Relaxed structures: P-4m2 Ga2AsP(001) [zincblende (100)] on I-4 Cu2ZnSnS4(001)

4 cells of Ga2AsP(001) on 2 of Cu2ZnSnS4(001), with [100] along [110]; the film is strained by −2.5% and −2.5% in the plane and +2.4% along its normal. The learned potential PET-MAD placed the film on the substrate, for up to three pairs of terminations. DFT then relaxed up to 6 Å on each side of the interface, with the rest of the substrate held and the rest of the film rigid, and the same atoms of each slab alone.

The interface (16 As, 20 Cu, 32 Ga, 16 P, 40 S, 10 Sn and 10 Zn atoms), relaxed in r2SCAN+rVV10:
144
Lattice="5.3958 5.3958 0 -5.3958 5.3958 0 0 0 61.44" pbc="T T F"
Sn -2.011 4.812 6.63
Cu -0.123 2.827 7.548
S 1.45 4.235 7.747
S 3.944 6.588 7.749
S -4.053 4.078 7.849
S -1.204 6.821 7.831
Zn 2.673 2.724 8.92
Cu 0.039 0.102 9.02
Zn 2.616 7.963 9.004
Cu -0.026 5.345 9.082
S -1.45 4.073 10.435
S 4.023 4.155 10.365
S -3.949 6.685 10.42
S 1.371 6.588 10.454
Sn -0.009 8.102 11.745
Sn 0.007 2.693 11.762
Cu -2.689 5.389 11.804
Cu 2.738 5.356 11.797
S -3.968 4.091 13.195
S 1.427 4.091 13.195
S -1.427 6.701 13.195
S 3.968 6.701 13.195
Zn 0 0 14.495
Cu -2.698 2.698 14.495
Cu 2.698 2.698 14.495
Zn 0 5.396 14.495
S 1.305 1.427 15.795
S -1.305 3.968 15.795
S 1.305 6.823 15.795
S -1.305 9.364 15.795
Cu 0 2.698 17.188
Sn -2.698 5.396 17.188
Sn 2.698 5.396 17.188
Cu 0 8.094 17.188
S -1.27 1.393 18.58
S 1.27 4.003 18.58
S -1.27 6.789 18.58
S 1.27 9.399 18.58
Cu 0 0 19.88
Zn -2.698 2.698 19.88
Zn 2.698 2.698 19.88
Cu 0 5.396 19.88
S -1.393 4.125 21.18
S 4.003 4.125 21.18
S -4.003 6.666 21.18
S 1.393 6.666 21.18
Sn 0 2.698 22.572
Cu -2.698 5.396 22.572
Cu 2.698 5.396 22.572
Sn 0 8.094 22.572
S -3.968 4.091 23.964
S 1.427 4.091 23.964
S -1.427 6.701 23.964
S 3.968 6.701 23.964
Zn 0 0 25.264
Cu -2.698 2.698 25.264
Cu 2.698 2.698 25.264
Zn 0 5.396 25.264
S 1.305 1.427 26.564
S -1.305 3.968 26.564
S 1.305 6.823 26.564
S -1.305 9.364 26.564
Cu -0.001 2.697 27.93
Cu 0 8.093 27.95
Sn -2.698 5.396 27.963
Sn 2.698 5.396 27.963
S -1.26 1.418 29.328
S 1.256 3.98 29.328
S -1.258 6.789 29.352
S 1.254 9.401 29.352
Zn 2.75 2.762 30.635
Cu 0.035 5.404 30.64
Cu 5.358 5.39 30.641
Zn 2.642 8.033 30.635
S -1.393 4.129 31.917
S -4.009 6.668 31.917
S 1.316 6.733 31.965
S -1.323 9.46 31.965
Ga 2.694 5.398 33.197
Cu -0.003 8.097 33.29
Sn -0.004 2.7 33.376
Ga -2.701 5.399 33.535
P -1.268 6.833 34.606
P 1.26 9.362 34.606
P 1.433 4.151 34.769
P 3.952 6.647 34.769
Ga -2.771 2.773 36.058
Ga -5.322 5.328 36.065
Ga -0.083 5.47 36.065
Ga -2.635 8.025 36.057
As 1.339 1.361 37.533
As -1.35 4.043 37.533
As 1.339 6.754 37.531
As -1.35 9.44 37.53
Ga -0.005 2.701 39.008
Ga -2.704 5.399 38.997
Ga 2.693 5.399 38.996
Ga -0.005 8.097 39.009
P 1.344 4.05 40.377
P -1.354 6.748 40.377
P 4.042 6.748 40.377
P 1.344 9.446 40.377
Ga 2.693 2.701 41.75
Ga -0.005 5.399 41.75
Ga 5.391 5.399 41.75
Ga 2.693 8.097 41.75
As 1.344 1.352 43.223
As 4.042 4.05 43.223
As -1.354 4.05 43.223
As 1.344 6.748 43.223
Ga -0.005 2.701 44.696
Ga -2.703 5.399 44.696
Ga 2.693 5.399 44.696
Ga -0.005 8.097 44.696
P 1.344 4.05 46.069
P -1.354 6.748 46.069
P 4.042 6.748 46.069
P 1.344 9.446 46.069
Ga 2.693 2.701 47.442
Ga -0.005 5.399 47.442
Ga 5.391 5.399 47.442
Ga 2.693 8.097 47.442
As 1.344 1.352 48.915
As 4.042 4.05 48.915
As -1.354 4.05 48.915
As 1.344 6.748 48.915
Ga -0.005 2.701 50.388
Ga -2.703 5.399 50.388
Ga 2.693 5.399 50.388
Ga -0.005 8.097 50.388
P -1.348 1.36 51.749
P 1.335 4.044 51.749
P -1.348 6.756 51.749
P 1.335 9.44 51.749
Ga -0.004 0.007 53.15
Ga -0.004 5.402 53.15
Ga -2.703 2.703 53.151
Ga 2.692 2.703 53.151
As -1.608 4.306 54.706
As 3.788 4.306 54.706
As -3.8 6.498 54.704
As 1.595 6.498 54.704
Ga -0.007 2.704 54.841
Ga -0.007 8.1 54.841

The strained slab of P-4m2 Ga2AsP(001) [zincblende (100)] alone (16 As, 32 Ga and 16 P atoms), relaxed in r2SCAN+rVV10:
64
Lattice="5.3958 5.3958 0 -5.3958 5.3958 0 0 0 33.6" pbc="T T F"
Ga -2.704 5.397 6.545
Ga 2.692 5.397 6.543
P -1.157 1.548 6.731
P 1.146 3.85 6.732
P -1.157 6.943 6.732
P 1.146 9.246 6.732
Ga 2.692 2.699 8.192
Ga -0.006 5.397 8.192
Ga 5.39 5.397 8.191
Ga 2.692 8.095 8.192
As 1.345 1.348 9.682
As -1.357 4.05 9.682
As 4.039 4.05 9.682
As 1.345 6.744 9.682
Ga -0.007 2.698 11.149
Ga -0.007 8.094 11.149
Ga -2.705 5.396 11.153
Ga 2.691 5.396 11.153
P 1.343 4.046 12.523
P -1.355 6.744 12.523
P 4.04 6.744 12.523
P 1.343 9.442 12.523
Ga 2.691 2.697 13.896
Ga -0.006 5.395 13.896
Ga 5.389 5.395 13.896
Ga 2.691 8.093 13.896
As 1.343 1.349 15.368
As -1.355 4.046 15.368
As 4.04 4.046 15.368
As 1.343 6.744 15.368
Ga -0.006 2.698 16.841
Ga -2.704 5.395 16.841
Ga 2.691 5.395 16.841
Ga -0.006 8.093 16.841
P 1.343 4.046 18.215
P -1.355 6.744 18.215
P 4.04 6.744 18.215
P 1.343 9.442 18.215
Ga 2.691 2.697 19.588
Ga -0.006 5.395 19.588
Ga 5.389 5.395 19.588
Ga 2.691 8.093 19.588
As 1.343 1.349 21.06
As -1.355 4.046 21.06
As 4.04 4.046 21.06
As 1.343 6.744 21.06
Ga -0.006 2.698 22.533
Ga -2.704 5.395 22.533
Ga 2.691 5.395 22.533
Ga -0.006 8.093 22.533
P -1.349 1.357 23.895
P 1.334 4.04 23.895
P -1.349 6.753 23.895
P 1.334 9.436 23.895
Ga 2.691 2.7 25.296
Ga -0.006 5.399 25.295
Ga 5.39 5.399 25.295
Ga 2.691 8.095 25.296
As -3.802 6.495 26.849
As 1.594 6.495 26.849
As -1.609 4.303 26.851
As 3.786 4.303 26.851
Ga -0.008 2.701 26.987
Ga -0.008 8.096 26.987

The interface (16 As, 20 Cu, 32 Ga, 16 P, 40 S, 10 Sn and 10 Zn atoms), relaxed in r2SCAN+rVV10:
144
Lattice="5.3958 5.3958 0 -5.3958 5.3958 0 0 0 61.44" pbc="T T F"
Sn -2.011 4.812 6.576
Cu -0.123 2.827 7.495
S 1.45 4.235 7.694
S 3.944 6.588 7.695
S -4.053 4.078 7.796
S -1.204 6.821 7.777
Zn 2.673 2.724 8.867
Cu 0.039 0.102 8.967
Cu -0.026 5.345 9.028
Zn 2.616 7.963 8.951
S 4.023 4.155 10.312
S -1.45 4.073 10.382
S 1.371 6.588 10.401
S -3.949 6.685 10.366
Sn 0.007 2.693 11.708
Cu 2.738 5.356 11.744
Sn -0.009 8.102 11.692
Cu -2.689 5.389 11.75
S -3.968 4.091 13.142
S 1.427 4.091 13.142
S -1.427 6.701 13.142
S 3.968 6.701 13.142
Zn 0 0 14.442
Cu -2.698 2.698 14.442
Cu 2.698 2.698 14.442
Zn 0 5.396 14.442
S 1.305 1.427 15.742
S -1.305 3.968 15.742
S 1.305 6.823 15.742
S -1.305 9.364 15.742
Cu 0 2.698 17.134
Sn -2.698 5.396 17.134
Sn 2.698 5.396 17.134
Cu 0 8.094 17.134
S -1.27 1.393 18.527
S 1.27 4.003 18.527
S -1.27 6.789 18.527
S 1.27 9.399 18.527
Cu 0 0 19.826
Zn -2.698 2.698 19.826
Zn 2.698 2.698 19.826
Cu 0 5.396 19.826
S -1.393 4.125 21.126
S 4.003 4.125 21.126
S -4.003 6.666 21.126
S 1.393 6.666 21.126
Sn 0 2.698 22.519
Cu -2.698 5.396 22.519
Cu 2.698 5.396 22.519
Sn 0 8.094 22.519
S -3.968 4.091 23.911
S 1.427 4.091 23.911
S -1.427 6.701 23.911
S 3.968 6.701 23.911
Zn 0 0 25.211
Cu -2.698 2.698 25.211
Cu 2.698 2.698 25.211
Zn 0 5.396 25.211
S 1.305 1.427 26.511
S -1.305 3.968 26.511
S 1.305 6.823 26.511
S -1.305 9.364 26.511
Cu -0.001 2.696 27.872
Sn -2.699 5.395 27.907
Sn 2.697 5.395 27.912
Cu -0.001 8.093 27.899
S -1.255 1.421 29.274
S 1.249 3.977 29.274
S -1.264 6.788 29.301
S 1.257 9.403 29.301
Zn 2.729 2.746 30.582
Cu 0.015 5.387 30.587
Cu 5.373 5.406 30.587
Zn 2.66 8.049 30.581
S -1.396 4.13 31.897
S 4.063 4.072 31.886
S -4.012 6.669 31.897
S 1.325 6.722 31.884
Ga 2.693 5.398 33.132
Cu -0.003 8.094 33.091
Sn -0.007 2.702 33.372
Ga -2.705 5.401 33.533
As -1.229 6.874 34.659
As 1.216 9.322 34.659
As 1.455 4.175 34.833
As 3.927 6.625 34.833
Ga -5.323 5.324 36.226
Ga -0.089 5.476 36.227
Ga -2.633 8.022 36.218
Ga 2.617 8.173 36.218
P 1.34 1.358 37.592
P -1.355 4.045 37.592
P 4.043 4.045 37.601
P 1.337 6.754 37.601
Ga -0.008 2.701 38.969
Ga -2.706 5.399 38.967
Ga 2.69 5.399 38.967
Ga -0.008 8.097 38.978
As 1.341 4.05 40.442
As -1.357 6.748 40.442
As 4.039 6.748 40.442
As 1.341 9.446 40.442
Ga 2.69 2.701 41.914
Ga -0.008 5.399 41.914
Ga 5.388 5.399 41.914
Ga 2.69 8.097 41.914
P 1.341 1.353 43.288
P -1.357 4.05 43.288
P 4.039 4.05 43.288
P 1.341 6.748 43.288
Ga -0.008 2.701 44.661
Ga -2.706 5.399 44.661
Ga 2.69 5.399 44.661
Ga -0.008 8.097 44.661
As 1.341 4.05 46.133
As -1.357 6.748 46.133
As 4.039 6.748 46.133
As 1.341 9.446 46.133
Ga 2.69 2.701 47.606
Ga -0.008 5.399 47.606
Ga 5.388 5.399 47.606
Ga 2.69 8.097 47.606
P 1.341 1.353 48.979
P -1.357 4.05 48.979
P 4.039 4.05 48.979
P 1.341 6.748 48.979
Ga -0.008 2.701 50.352
Ga -2.706 5.399 50.352
Ga 2.69 5.399 50.352
Ga -0.008 8.097 50.352
As -1.358 1.358 51.812
As 1.336 4.051 51.812
As -1.358 6.753 51.812
As 1.336 9.447 51.812
Ga 2.686 2.705 53.307
Ga -0.01 5.403 53.305
Ga 5.386 5.403 53.305
Ga 2.686 8.1 53.307
P -1.549 4.244 54.759
P 3.847 4.244 54.759
P -3.871 6.565 54.761
P 1.525 6.565 54.761
Ga -0.014 2.706 54.89
Ga -0.014 8.101 54.89

The strained slab of P-4m2 Ga2AsP(001) [zincblende (100)] alone (16 As, 32 Ga and 16 P atoms), relaxed in r2SCAN+rVV10:
64
Lattice="5.3958 5.3958 0 -5.3958 5.3958 0 0 0 33.6" pbc="T T F"
Ga -2.708 5.397 6.564
Ga 2.686 5.399 6.563
As -1.09 1.621 6.737
As 1.068 3.779 6.737
As -1.09 7.017 6.738
As 1.068 9.175 6.738
Ga 2.686 2.7 8.307
Ga -0.011 5.397 8.307
Ga 5.384 5.398 8.307
Ga 2.687 8.095 8.307
P -1.371 4.059 9.697
P 4.025 4.059 9.698
P -4.048 6.736 9.698
P 1.348 6.736 9.697
Ga -0.012 2.699 11.058
Ga -2.709 5.397 11.077
Ga 2.686 5.397 11.076
Ga -0.012 8.095 11.059
As 1.337 4.048 12.537
As -1.361 6.746 12.537
As 4.035 6.746 12.537
As 1.337 9.444 12.537
Ga 2.686 2.699 14.01
Ga -0.012 5.397 14.01
Ga 5.384 5.397 14.01
Ga 2.686 8.095 14.01
P 1.337 1.35 15.383
P -1.361 4.048 15.383
P 4.035 4.048 15.383
P 1.337 6.746 15.383
Ga -0.012 2.699 16.756
Ga -2.709 5.397 16.756
Ga 2.686 5.397 16.756
Ga -0.012 8.095 16.756
As 1.337 4.048 18.229
As -1.361 6.746 18.229
As 4.035 6.746 18.229
As 1.337 9.444 18.229
Ga 2.686 2.699 19.701
Ga -0.012 5.397 19.701
Ga 5.384 5.397 19.701
Ga 2.686 8.095 19.701
P 1.337 1.35 21.075
P -1.361 4.048 21.075
P 4.035 4.048 21.075
P 1.337 6.746 21.075
Ga -0.012 2.699 22.448
Ga -2.709 5.397 22.448
Ga 2.686 5.397 22.448
Ga -0.012 8.095 22.448
As 1.332 4.048 23.907
As -1.362 6.751 23.907
As 4.034 6.751 23.907
As 1.332 9.444 23.907
Ga 2.682 2.702 25.402
Ga -0.014 5.401 25.4
Ga 5.382 5.401 25.4
Ga 2.682 8.098 25.402
P -1.553 4.242 26.854
P 3.843 4.242 26.854
P -3.875 6.563 26.856
P 1.521 6.563 26.856
Ga -0.017 2.704 26.985
Ga -0.017 8.099 26.985
